Relaxed surfaces of Mo2C (Pbcn)

Miller indices refer to the conventional cell with roughly a = 4.7 Å, b = 6.1 Å, c = 5.2 Å. A slab's termination, or an adsorbate's site, needn't be the most stable one. Unless it was free, the lattice is the bulk crystal's, which may come from another functional.

A (111) slab with N added as an adsorbate (12 C, 24 Mo and 1 N atoms), relaxed in RPBE with the first 18 atoms held:
37
Lattice="7.0846 0 0 3.2017 7.0343 0 0 0 23.4622" pbc="T T F"
Mo 3.617 4.366 6.272
Mo 7.891 4.005 6.843
C 9.265 5.648 6.848
C 7.686 1.888 6.887
Mo 5.641 2.055 7.058
Mo 2.644 1.811 7.389
C 5.791 6.782 7.646
Mo 3.691 6.949 7.676
C 4.13 3.307 7.832
Mo 7.852 6.705 8.035
Mo 5.668 4.759 8.244
Mo 2.632 4.448 8.838
Mo 7.569 2.58 9.099
Mo 4.66 2.289 9.602
Mo 2.424 0.355 9.819
C 4.533 0.21 10.066
C 6.095 3.788 10.07
Mo 6.639 0.043 10.282
Mo 7.531 5.219 10.699
C 0.992 1.492 10.89
C 2.562 5.065 10.898
Mo 4.672 4.925 11.157
Mo 2.428 2.998 11.326
Mo 6.588 2.68 11.866
Mo 4.482 0.813 12.119
Mo 1.38 0.514 12.723
Mo 9.505 5.671 12.924
C 3.02 1.973 13.02
Mo 6.609 5.344 13.296
C 4.491 5.496 13.291
Mo 4.435 3.456 13.599
Mo 1.421 3.088 13.924
C 6.456 3.374 14.033
C 8.068 6.734 14.122
Mo 6.351 1.246 14.292
Mo 3.295 0.932 14.661
N 1.217 1.151 14.847

A (111) slab with N added as an adsorbate (12 C, 24 Mo and 1 N atoms), relaxed in RPBE with the first 18 atoms held:
37
Lattice="7.0846 0 0 3.2017 7.0343 0 0 0 23.4622" pbc="T T F"
Mo 3.617 4.366 6.272
Mo 7.891 4.005 6.843
C 9.265 5.648 6.848
C 7.686 1.888 6.887
Mo 5.641 2.055 7.058
Mo 2.644 1.811 7.389
C 5.791 6.782 7.646
Mo 3.691 6.949 7.676
C 4.13 3.307 7.832
Mo 7.852 6.705 8.035
Mo 5.668 4.759 8.244
Mo 2.632 4.448 8.838
Mo 7.569 2.58 9.099
Mo 4.66 2.289 9.602
Mo 2.424 0.355 9.819
C 4.533 0.21 10.066
C 6.095 3.788 10.07
Mo 6.639 0.043 10.282
Mo 7.54 5.219 10.699
C 0.993 1.492 10.881
C 2.565 5.061 10.9
Mo 4.67 4.91 11.146
Mo 2.445 2.985 11.352
Mo 6.601 2.692 11.841
Mo 4.449 0.805 12.135
Mo 1.417 0.493 12.672
Mo 9.52 5.614 12.928
C 2.931 1.975 13.084
Mo 6.62 5.35 13.315
C 4.508 5.51 13.298
Mo 4.475 3.444 13.538
C 6.509 3.375 14.011
Mo 6.216 1.226 14.078
C 8.077 6.645 14.116
Mo 1.478 3.046 14.199
Mo 3.371 1.04 14.757
N 2.195 2.271 15.721

A (111) slab with C beyond the crystal's formula (16 C and 30 Mo atoms), relaxed in r2SCAN:
46
Lattice="7.032 0 0 3.1698 6.9919 0 0 0 25.4141" pbc="T T F"
C 2.18 0.396 7.719
C 3.818 3.684 7.652
Mo 4.035 5.823 7.692
Mo 1.729 3.799 7.865
Mo 5.824 3.555 8.237
C 5.701 1.481 8.43
Mo 3.609 1.695 8.419
C 7.312 5.11 8.366
Mo 0.734 1.467 8.81
Mo 8.799 6.459 9.007
Mo 5.88 6.153 9.487
Mo 3.648 4.273 9.827
Mo 7.796 4.045 10.307
Mo 5.572 2.098 10.588
C 7.646 1.964 10.815
C 9.226 5.489 10.811
Mo 2.706 1.812 11.016
Mo 3.628 6.918 11.404
C 5.716 6.774 11.546
C 4.13 3.27 11.604
Mo 7.796 6.671 11.817
Mo 5.577 4.735 12.055
Mo 2.682 4.436 12.58
Mo 7.52 2.556 12.834
Mo 4.625 2.257 13.359
Mo 2.406 0.321 13.597
C 6.072 3.722 13.81
C 4.486 0.218 13.868
Mo 6.574 0.074 14.01
Mo 7.496 5.18 14.398
C 0.976 1.503 14.603
C 2.555 5.028 14.599
Mo 4.63 4.894 14.826
Mo 2.405 2.947 15.107
Mo 6.554 2.719 15.587
Mo 4.322 0.839 15.927
Mo 1.403 0.533 16.407
Mo 9.468 5.525 16.604
C 2.889 1.882 17.048
Mo 6.593 5.297 16.995
C 4.501 5.511 16.984
Mo 4.378 3.437 17.177
Mo 8.472 3.193 17.549
Mo 6.167 1.168 17.722
C 8.022 6.596 17.695
C 6.384 3.307 17.762

A (111) slab with C beyond the crystal's formula (32 C and 62 Mo atoms), relaxed in r2SCAN:
94
Lattice="7.6768 0 0 1.8697 12.8091 0 0 0 26.4327" pbc="T T F"
Mo 7.328 11.327 7.534
C 1.951 0.218 8.141
C 6.025 0.355 8.089
Mo 3.959 0.889 8.102
C 6.786 6.644 8.159
C 3.085 6.756 8.248
Mo 1.138 7.354 8.174
Mo 6.052 8.584 8.316
Mo 1.241 2.154 8.379
Mo 4.609 11.158 8.634
Mo 7.489 4.75 8.742
C 1.825 4.028 8.886
C 5.548 3.995 8.925
Mo 4.892 5.99 8.921
C 2.718 10.365 8.913
Mo 1.999 12.333 8.917
C 6.58 10.439 9.087
Mo 6.327 2.068 9.293
Mo 3.567 8.51 9.286
Mo 3.672 3.237 9.488
Mo 8.518 9.616 9.475
Mo 2.215 5.753 9.999
Mo 6.958 12.274 10.071
Mo 2.549 0.602 10.328
Mo 7.292 7.015 10.338
Mo 1.079 3.129 10.822
Mo 5.871 9.542 10.853
Mo 6.079 4.357 11.073
Mo 3.183 10.767 11.076
C 3.003 2.425 11.294
C 6.812 2.404 11.306
C 3.912 8.813 11.308
C 7.796 8.85 11.318
Mo 7.544 0.446 11.52
Mo 4.645 6.845 11.517
Mo 4.907 1.712 11.898
Mo 1.996 8.13 11.917
C 2.719 6.159 12.036
C 6.56 6.155 12.102
C 3.656 12.559 12.108
C 7.516 12.568 12.105
Mo 3.478 4.212 12.297
Mo 8.274 10.619 12.358
Mo 0.803 5.433 12.568
Mo 5.58 11.833 12.579
Mo 2.252 1.555 13.078
Mo 7.011 7.956 13.096
Mo 4.405 9.181 13.337
Mo 7.294 2.773 13.355
Mo 5.837 5.305 13.854
Mo 2.936 11.705 13.865
Mo 6.068 0.116 14.136
Mo 3.143 6.518 14.074
C 3.9 4.569 14.328
C 7.76 4.579 14.325
C 4.856 10.982 14.331
C 8.697 10.979 14.396
Mo 4.64 2.616 14.535
Mo 1.743 9.007 14.516
Mo 2.003 3.882 14.912
Mo 6.771 10.292 14.916
C 2.734 1.924 15.126
C 6.543 1.903 15.139
C 3.62 8.287 15.115
C 7.504 8.324 15.125
Mo 8.234 6.37 15.356
Mo 5.337 12.78 15.36
Mo 0.791 1.199 15.61
Mo 5.545 7.595 15.58
Mo 6.998 3.726 16.104
Mo 4.125 10.123 16.095
Mo 4.458 4.863 16.362
Mo 9.201 11.385 16.433
Mo 5.875 1.091 16.945
Mo 2.899 7.521 16.957
Mo 3.219 2.26 17.14
Mo 7.849 8.628 17.147
C 4.837 6.698 17.346
C 0.045 0.3 17.547
C 3.999 0.333 17.508
Mo 1.741 4.804 17.515
C 1.022 6.772 17.52
Mo 6.525 11.147 17.512
Mo 3.927 12.387 17.691
Mo 6.807 5.98 17.799
Mo 0.629 2.174 18.054
Mo 5.364 8.553 18.116
C 8.331 10.381 18.185
Mo 5.588 3.439 18.331
C 3.521 3.973 18.344
C 7.595 4.11 18.292
Mo 2.601 9.783 18.259
C 4.63 10.493 18.274
Mo 4.088 5.81 18.899

A (111) slab with C2 beyond the crystal's formula (34 C and 64 Mo atoms), relaxed in r2SCAN:
98
Lattice="7.032 0 0 -0.6924 13.9837 0 0 0 28.9524" pbc="T T F"
C 1.981 11.169 8.51
Mo 2.153 13.155 8.491
Mo -0.154 11.385 8.816
Mo 3.964 11.023 9.222
C 0.631 1.897 9.337
C 5.344 12.611 9.322
Mo 0.854 4.024 9.436
C 3.786 8.886 9.43
C 2.148 5.602 9.486
Mo 1.752 9.22 9.483
Mo 5.589 1.974 9.589
Mo 5.778 8.754 9.873
Mo 2.649 1.846 9.963
C 4.155 3.31 10.147
Mo -0.222 13.911 10.09
C 5.679 6.709 10.161
Mo 3.566 6.933 10.175
C 1.873 13.752 10.347
C 0.141 10.261 10.403
Mo 0.719 6.708 10.552
Mo 3.987 13.606 10.558
Mo 5.624 4.691 10.746
Mo 1.724 11.69 10.809
Mo 2.721 4.415 11.226
Mo 5.745 11.415 11.363
Mo 0.475 2.526 11.572
Mo 3.653 9.587 11.57
Mo 4.648 2.253 12.072
Mo 0.728 9.277 12.111
Mo 5.552 7.338 12.319
Mo 2.411 0.362 12.357
C 6.067 3.726 12.546
C 4.494 0.197 12.594
C 0.606 7.198 12.555
C 2.183 10.711 12.617
Mo 6.581 0.051 12.8
Mo 2.706 7.067 12.758
Mo 0.469 5.165 13.123
Mo 3.624 12.169 13.211
C 2.548 5.023 13.28
C 4.128 8.525 13.343
C 0.968 1.527 13.366
C 5.71 12.032 13.392
Mo 4.632 4.919 13.532
Mo 0.763 11.91 13.628
Mo 2.429 2.972 13.806
Mo 5.579 9.967 13.851
Mo 6.548 2.684 14.327
Mo 2.689 9.675 14.359
Mo 4.346 0.806 14.626
Mo 0.481 7.799 14.593
Mo 1.433 0.518 15.146
Mo 4.623 7.506 15.101
Mo 2.407 5.564 15.324
Mo 5.57 12.555 15.42
C 2.895 1.963 15.586
C 4.492 5.442 15.56
C 6.074 8.949 15.61
Mo 6.577 5.305 15.741
C 0.622 12.451 15.672
Mo 2.701 12.309 15.829
Mo 4.313 3.439 16.152
Mo 0.464 10.407 16.195
C 0.987 6.763 16.335
C 6.401 3.293 16.359
C 2.564 10.276 16.397
C 4.135 13.748 16.406
Mo 1.451 3.128 16.595
Mo 4.649 10.135 16.633
Mo 2.442 8.197 16.841
Mo 6.246 1.237 16.88
Mo 3.387 0.964 17.381
Mo 6.549 7.887 17.383
Mo 4.457 6.058 17.59
Mo 0.449 13.058 17.726
Mo 1.446 5.784 18.143
Mo 4.578 12.782 18.206
Mo 6.215 3.868 18.395
Mo 2.451 10.765 18.4
C 3.029 7.212 18.55
C 1.297 3.722 18.606
C 6.739 0.18 18.805
Mo -0.396 10.54 18.778
C 4.523 10.764 18.791
Mo 3.392 3.563 18.862
Mo 1.214 1.644 18.989
Mo 4.424 8.72 19.079
Mo 5.305 1.516 19.364
Mo 1.418 8.254 19.469
C 6.416 8.588 19.523
C 1.022 11.872 19.466
Mo 2.316 13.45 19.516
C 3.232 1.593 19.616
C 4.857 4.862 19.631
Mo 6.238 6.45 19.73
Mo 3.323 6.089 20.137
C 1.189 6.304 20.442
Mo 1.017 4.319 20.461

A (111) slab with C beyond the crystal's formula (30 C and 58 Mo atoms), relaxed in r2SCAN:
88
Lattice="7.032 0 0 -0.6924 13.9837 0 0 0 25.4141" pbc="T T F"
C -0.026 10.619 7.65
C 2.141 0.35 7.748
Mo 0.159 12.754 7.688
C 3.758 3.595 7.776
Mo 1.724 3.824 7.935
Mo 4.919 10.694 7.857
Mo 5.75 3.578 8.207
C 0.16 5.139 8.32
Mo 1.979 10.496 8.252
C 5.701 1.493 8.418
Mo 3.624 1.621 8.435
C 1.897 8.396 8.445
C 3.481 12.036 8.358
Mo -0.223 8.705 8.607
Mo 0.735 1.495 8.785
Mo 3.96 8.43 8.862
Mo 4.955 13.425 8.978
Mo 1.597 6.47 9.119
Mo 2.045 13.107 9.454
Mo 5.881 6.146 9.596
Mo 3.694 4.363 9.78
Mo -0.203 11.234 9.812
Mo 0.754 4.044 10.315
Mo 3.948 11 10.304
Mo 5.571 2.092 10.583
Mo 1.721 9.095 10.604
C 0.607 1.972 10.805
C 2.194 5.477 10.825
C 3.817 8.939 10.802
C 5.368 12.465 10.784
Mo 2.698 1.825 11.005
Mo 5.901 8.803 11.076
Mo 3.634 6.905 11.405
Mo -0.225 13.916 11.369
C 4.121 3.31 11.532
C 1.858 13.775 11.492
C 5.709 6.77 11.611
C 0.286 10.273 11.618
Mo 0.745 6.664 11.83
Mo 3.941 13.676 11.768
Mo 5.581 4.726 12.108
Mo 1.712 11.738 12.051
Mo 2.691 4.441 12.575
Mo 5.874 11.46 12.578
Mo 0.479 2.551 12.839
Mo 3.636 9.516 12.836
Mo 4.621 2.266 13.306
Mo 0.765 9.237 13.363
Mo 2.424 0.328 13.584
Mo 5.568 7.3 13.646
C 4.493 0.222 13.803
C 2.191 10.703 13.796
C 6.081 3.682 13.882
C 0.62 7.201 13.922
Mo 6.568 0.087 14.009
Mo 2.702 7.06 14.045
Mo 3.608 12.172 14.338
Mo 0.472 5.167 14.409
C 0.976 1.515 14.589
C 2.563 5.02 14.61
C 4.141 8.51 14.63
C 5.692 12.037 14.613
Mo 4.631 4.9 14.831
Mo 0.757 11.881 14.81
Mo 2.415 2.948 15.099
Mo 5.562 9.976 15.11
Mo 6.508 2.629 15.634
Mo 2.681 9.742 15.602
Mo 4.32 0.846 15.818
Mo 0.432 7.868 15.96
Mo 1.573 0.522 16.295
Mo 4.554 7.55 16.436
Mo 2.435 5.497 16.629
Mo 5.55 12.545 16.552
Mo 2.7 12.271 16.807
Mo 6.578 5.371 16.979
C 4.5 5.499 16.996
C 0.581 12.579 16.969
C 3.01 1.853 17.094
C 6.029 8.939 17.056
Mo 4.452 3.413 17.207
Mo 0.498 10.48 17.162
Mo 1.446 3.168 17.479
C 6.444 3.397 17.638
Mo 4.591 10.281 17.558
C 1.029 6.642 17.666
Mo 2.319 8.222 17.726
C 2.503 10.357 17.764

A (111) slab with Mo2 beyond the crystal's formula (30 C and 62 Mo atoms), relaxed in r2SCAN:
92
Lattice="7.6768 0 0 1.8697 12.8091 0 0 0 26.4327" pbc="T T F"
Mo 7.326 11.336 7.525
C 6.026 0.356 8.097
Mo 3.958 0.888 8.101
C 1.952 0.233 8.152
C 6.81 6.638 8.168
Mo 1.108 7.385 8.294
Mo 6.039 8.551 8.3
Mo 1.257 2.184 8.381
Mo 4.603 11.161 8.624
C 1.86 4.084 8.836
Mo 7.506 4.742 8.764
C 5.555 3.998 8.942
C 2.719 10.363 8.905
Mo 2 12.339 8.921
Mo 4.927 5.973 9.056
C 6.565 10.429 9.066
Mo 6.338 2.075 9.286
Mo 3.547 8.492 9.281
Mo 3.67 3.247 9.474
Mo 8.52 9.664 9.504
Mo 2.285 5.795 9.965
Mo 6.964 12.264 10.061
Mo 2.556 0.607 10.328
Mo 7.287 7.041 10.339
Mo 1.078 3.123 10.812
Mo 5.853 9.527 10.827
Mo 6.118 4.359 11.09
Mo 3.192 10.763 11.076
C 3.015 2.439 11.283
C 6.821 2.391 11.297
C 3.903 8.794 11.278
C 7.778 8.861 11.334
Mo 7.551 0.442 11.531
Mo 4.636 6.825 11.507
Mo 4.908 1.71 11.902
Mo 1.999 8.123 11.899
C 2.716 6.151 12.026
C 6.569 6.16 12.127
C 3.662 12.566 12.103
C 7.515 12.565 12.094
Mo 3.471 4.21 12.315
Mo 8.292 10.619 12.343
Mo 0.808 5.418 12.584
Mo 5.578 11.835 12.572
Mo 2.261 1.565 13.077
Mo 7.028 7.956 13.106
Mo 4.389 9.181 13.327
Mo 7.286 2.763 13.355
Mo 2.931 11.719 13.849
Mo 5.838 5.302 13.861
Mo 6.076 0.118 14.117
Mo 3.124 6.518 14.09
C 3.902 4.572 14.339
C 7.754 4.572 14.33
C 4.847 10.977 14.306
C 8.7 10.986 14.407
Mo 4.638 2.618 14.531
Mo 1.74 9.014 14.534
Mo 1.996 3.886 14.902
Mo 6.78 10.312 14.926
C 2.725 1.937 15.136
C 6.531 1.889 15.149
C 3.638 8.276 15.098
C 7.513 8.344 15.155
Mo 5.298 12.778 15.343
Mo 8.225 6.374 15.357
Mo 0.791 1.205 15.621
Mo 5.563 7.61 15.606
Mo 6.99 3.721 16.105
Mo 4.129 10.096 16.094
Mo 4.453 4.873 16.372
Mo 9.131 11.342 16.468
Mo 2.897 7.473 16.929
Mo 5.876 1.081 16.959
Mo 3.209 2.253 17.147
Mo 7.869 8.645 17.152
C 4.851 6.708 17.367
Mo 6.489 11.164 17.376
C 3.991 0.33 17.49
Mo 1.74 4.798 17.512
C 1.02 6.774 17.528
C 7.687 0.244 17.596
Mo 3.91 12.395 17.669
Mo 6.814 5.977 17.809
Mo 0.613 2.144 18.052
Mo 5.377 8.586 18.133
Mo 2.631 9.752 18.139
Mo 5.588 3.44 18.332
C 3.521 3.972 18.335
C 7.595 4.095 18.281
C 4.606 10.499 18.264
Mo 4.09 5.801 18.908

A (111) slab with Mo2 beyond the crystal's formula (30 C and 62 Mo atoms), relaxed in r2SCAN:
92
Lattice="7.032 0 0 -0.6924 13.9837 0 0 0 26.4327" pbc="T T F"
Mo -0.256 11.327 7.53
C 3.731 8.865 8.139
Mo 3.932 10.971 8.103
C 5.345 12.59 8.104
C 0.654 1.956 8.185
Mo 0.834 4.074 8.289
Mo 1.688 9.003 8.295
Mo 5.599 2.074 8.398
Mo 5.771 8.785 8.635
Mo 2.669 1.807 8.743
C 4.098 3.396 8.835
C 5.678 6.722 8.937
C 1.886 13.739 8.893
Mo -0.2 13.922 8.914
Mo 3.606 6.941 9.049
C 0.218 10.267 9.082
Mo 0.72 6.704 9.293
Mo 3.934 13.65 9.274
Mo 5.602 4.704 9.501
Mo 1.741 11.741 9.48
Mo 2.69 4.463 9.983
Mo 5.784 11.407 10.064
Mo 3.64 9.561 10.311
Mo 0.501 2.575 10.352
Mo 4.652 2.266 10.799
Mo 0.759 9.268 10.836
Mo 2.417 0.361 11.075
Mo 5.57 7.363 11.087
C 4.5 0.201 11.294
C 6.048 3.745 11.319
C 0.627 7.191 11.284
C 2.181 10.747 11.301
Mo 6.587 0.055 11.513
Mo 2.719 7.057 11.519
Mo 0.467 5.17 11.89
Mo 3.632 12.166 11.913
C 2.555 5.023 12.044
C 0.966 1.526 12.12
C 4.126 8.529 12.108
C 5.716 12.029 12.092
Mo 4.637 4.925 12.31
Mo 0.774 11.921 12.334
Mo 2.423 2.978 12.578
Mo 5.587 9.965 12.578
Mo 6.527 2.684 13.092
Mo 2.697 9.704 13.091
Mo 4.367 0.806 13.341
Mo 0.473 7.77 13.342
Mo 1.44 0.512 13.855
Mo 4.614 7.509 13.855
Mo 2.396 5.552 14.099
Mo 5.565 12.549 14.122
C 2.897 1.964 14.312
C 4.486 5.445 14.34
C 6.076 8.944 14.325
C 0.615 12.45 14.389
Mo 6.57 5.308 14.52
Mo 2.702 12.303 14.543
Mo 4.308 3.435 14.92
Mo 0.451 10.416 14.914
C 6.394 3.289 15.139
C 0.988 6.727 15.132
C 2.543 10.283 15.149
C 4.154 13.728 15.114
Mo 4.631 10.11 15.346
Mo 1.445 3.129 15.358
Mo 6.242 1.224 15.633
Mo 2.41 8.206 15.597
Mo 3.362 0.915 16.081
Mo 6.562 7.913 16.122
Mo 4.418 6.066 16.369
Mo 0.479 13.011 16.45
Mo 4.6 12.769 16.931
Mo 1.429 5.733 16.952
Mo 2.45 10.769 17.14
Mo 6.267 3.824 17.158
C 2.952 7.206 17.351
Mo -0.436 10.532 17.384
Mo 3.37 3.552 17.519
C 1.284 3.735 17.539
C 4.524 10.751 17.495
C 6.796 0.094 17.598
Mo 1.193 1.683 17.689
Mo 4.431 8.689 17.798
Mo 5.295 1.416 18.034
Mo 1.482 8.471 18.138
Mo 2.335 13.4 18.144
C 3.209 1.534 18.248
C 4.857 4.884 18.329
Mo 6.27 6.503 18.33
C 6.471 8.609 18.294
Mo 3.426 6.147 18.903

A (111) slab with Mo2 beyond the crystal's formula (14 C and 30 Mo atoms), relaxed in r2SCAN:
44
Lattice="7.032 0 0 3.1698 6.9919 0 0 0 25.4141" pbc="T T F"
C 3.808 3.723 7.669
Mo 8.75 3.809 7.848
Mo 3.984 5.832 7.79
Mo 5.823 3.556 8.234
C 7.27 5.138 8.334
C 5.691 1.485 8.44
Mo 3.616 1.732 8.552
Mo 0.738 1.461 8.789
Mo 8.752 6.47 9.017
Mo 5.865 6.213 9.468
Mo 3.642 4.298 9.825
Mo 7.812 4.016 10.283
Mo 5.581 2.133 10.595
C 7.663 1.947 10.777
C 9.205 5.491 10.816
Mo 2.723 1.807 11.013
Mo 3.637 6.917 11.384
C 5.726 6.767 11.527
C 4.122 3.288 11.623
Mo 7.804 6.691 11.818
Mo 5.589 4.728 12.06
Mo 2.679 4.46 12.586
Mo 7.523 2.532 12.828
Mo 4.613 2.264 13.354
Mo 2.398 0.3 13.596
C 6.08 3.703 13.791
C 4.475 0.225 13.887
Mo 6.565 0.074 14.03
Mo 7.479 5.185 14.401
C 0.997 1.501 14.598
C 2.539 5.045 14.637
Mo 4.621 4.859 14.819
Mo 2.389 2.976 15.132
Mo 6.559 2.694 15.589
Mo 4.336 0.779 15.946
Mo 1.45 0.522 16.397
Mo 9.464 5.531 16.625
Mo 6.586 5.26 16.862
C 4.511 5.506 16.974
C 2.932 1.854 17.08
Mo 4.379 3.436 17.18
Mo 6.218 1.159 17.624
Mo 1.452 3.183 17.566
C 6.394 3.269 17.745

A (111) slab (30 C and 60 Mo atoms), relaxed in r2SCAN:
90
Lattice="7.032 0 0 -0.6924 13.9837 0 0 0 26.4327" pbc="T T F"
Mo -0.288 11.283 7.51
C 3.751 8.821 8.134
Mo 3.935 10.917 8.09
C 5.327 12.546 8.119
C 0.613 1.817 8.289
Mo 1.705 8.955 8.323
Mo 5.615 2.025 8.461
Mo 5.787 8.732 8.647
Mo 2.594 1.809 8.721
C 4.047 3.353 8.826
C 5.736 6.648 8.926
C 1.901 13.732 8.896
Mo -0.179 13.821 8.93
Mo 3.618 6.939 9.102
C 0.227 10.24 9.06
Mo 3.94 13.638 9.283
Mo 0.756 6.69 9.356
Mo 1.755 11.713 9.465
Mo 5.465 4.707 9.596
Mo 2.718 4.396 10.092
Mo 5.776 11.362 10.056
Mo 0.55 2.632 10.291
Mo 3.647 9.54 10.305
Mo 4.63 2.272 10.818
Mo 0.762 9.249 10.839
Mo 2.41 0.338 11.081
Mo 5.573 7.346 11.083
C 4.487 0.208 11.305
C 6.065 3.719 11.313
C 0.64 7.189 11.303
C 2.185 10.74 11.288
Mo 6.57 0.06 11.514
Mo 2.728 7.065 11.561
Mo 0.472 5.155 11.889
Mo 3.635 12.167 11.897
C 0.96 1.56 12.038
C 2.55 5.02 12.092
C 4.144 8.529 12.109
C 5.715 12.044 12.072
Mo 4.622 4.918 12.295
Mo 0.768 11.92 12.31
Mo 2.421 2.97 12.619
Mo 5.578 9.979 12.591
Mo 6.545 2.689 13.077
Mo 2.714 9.717 13.083
Mo 0.456 7.757 13.349
Mo 4.349 0.801 13.356
Mo 1.441 0.52 13.814
Mo 4.624 7.494 13.842
Mo 2.402 5.553 14.122
Mo 5.58 12.556 14.137
C 6.057 8.944 14.324
C 0.62 12.454 14.34
C 2.902 1.93 14.395
C 4.487 5.43 14.361
Mo 6.567 5.307 14.536
Mo 2.698 12.318 14.544
Mo 4.325 3.43 14.918
Mo 0.441 10.409 14.872
C 6.407 3.282 15.128
C 0.985 6.733 15.144
C 2.529 10.284 15.13
C 4.136 13.755 15.12
Mo 4.629 10.128 15.35
Mo 1.452 3.152 15.352
Mo 6.264 1.218 15.615
Mo 2.408 8.224 15.594
Mo 3.312 0.858 16.142
Mo 6.555 7.934 16.127
Mo 0.452 13.077 16.341
Mo 4.426 6.112 16.377
Mo 4.737 12.766 16.837
Mo 1.415 5.761 16.968
Mo 6.262 3.835 17.15
Mo 2.414 10.784 17.077
Mo -0.449 10.535 17.33
C 2.942 7.233 17.373
C 1.269 3.742 17.537
Mo 3.349 3.653 17.502
C 4.466 10.826 17.507
C 6.847 0.137 17.607
Mo 1.268 1.681 17.712
Mo 4.415 8.742 17.785
Mo 5.279 1.465 17.971
C 3.25 1.673 18.144
Mo 1.465 8.519 18.11
C 4.874 4.927 18.313
Mo 6.266 6.557 18.343
C 6.45 8.652 18.299
Mo 3.458 6.19 18.923

A (111) slab with C3 beyond the crystal's formula (32 C and 58 Mo atoms), relaxed in r2SCAN:
90
Lattice="7.6768 0 0 1.8697 12.8091 0 0 0 25.4141" pbc="T T F"
C 6.81 10.818 7.648
C 3.124 10.957 7.738
Mo 8.843 11.523 7.684
C 1.97 4.411 7.751
Mo 1.286 6.327 7.921
Mo 6.056 12.777 7.858
C 6.05 4.533 7.99
Mo 2.715 2.559 8.205
Mo 7.51 8.946 8.239
C 0.807 1.771 8.432
C 4.718 1.855 8.359
C 1.849 8.237 8.382
C 5.561 8.183 8.407
Mo 4.904 10.2 8.422
Mo 7.823 3.725 8.499
Mo 6.415 6.296 8.801
Mo 3.514 12.714 8.821
Mo 6.588 1.024 8.994
Mo 3.682 7.605 9.127
Mo 5.096 3.603 9.451
Mo 2.227 9.969 9.518
Mo 2.568 4.817 9.78
Mo 7.257 11.233 9.813
Mo 4 0.951 10.317
Mo 1.083 7.373 10.322
Mo 1.319 2.188 10.592
Mo 6.097 8.6 10.589
C 2.044 0.242 10.824
C 5.913 0.25 10.796
C 6.827 6.644 10.807
C 2.989 6.651 10.823
Mo 4.638 11.09 11.034
Mo 7.572 4.687 11.055
Mo 4.91 5.932 11.35
Mo 1.996 12.355 11.418
C 5.644 3.986 11.507
C 1.832 3.992 11.556
C 2.721 10.398 11.571
C 6.552 10.397 11.596
Mo 6.39 2.062 11.779
Mo 3.486 8.468 11.822
Mo 3.739 3.285 12.077
Mo 8.481 9.674 12.085
Mo 2.275 5.779 12.574
Mo 7.014 12.189 12.572
Mo 2.532 0.62 12.842
Mo 7.272 7.03 12.84
Mo 1.065 3.135 13.329
Mo 5.807 9.524 13.337
Mo 6.06 4.341 13.592
Mo 3.156 10.747 13.635
C 2.994 2.412 13.818
C 6.826 2.411 13.844
C 3.903 8.823 13.907
C 7.714 8.817 13.858
Mo 7.551 0.454 13.996
Mo 4.636 6.877 14.064
Mo 4.908 1.719 14.38
Mo 1.975 8.122 14.36
C 2.719 6.165 14.607
C 6.558 6.158 14.591
C 3.633 12.559 14.618
C 7.503 12.567 14.59
Mo 3.449 4.209 14.825
Mo 8.228 10.621 14.822
Mo 8.464 5.436 15.092
Mo 5.547 11.859 15.097
Mo 2.29 1.576 15.601
Mo 6.978 7.992 15.634
Mo 7.319 2.841 15.897
Mo 4.451 9.206 15.963
Mo 5.865 5.204 16.287
Mo 2.958 11.785 16.42
Mo 6.032 0.095 16.593
Mo 3.131 6.513 16.613
Mo 1.723 9.084 16.915
Mo 4.643 2.609 16.992
C 3.986 4.626 17.007
C 7.698 4.573 17.032
C 8.74 11.038 16.982
C 4.828 10.954 17.055
Mo 2.037 3.863 17.175
Mo 6.831 10.251 17.209
C 3.497 8.276 17.424
Mo 8.261 6.483 17.493
Mo 3.49 0.032 17.556
Mo 0.704 1.286 17.73
C 6.423 1.852 17.676
C 7.576 8.398 17.663
C 2.737 1.991 17.766
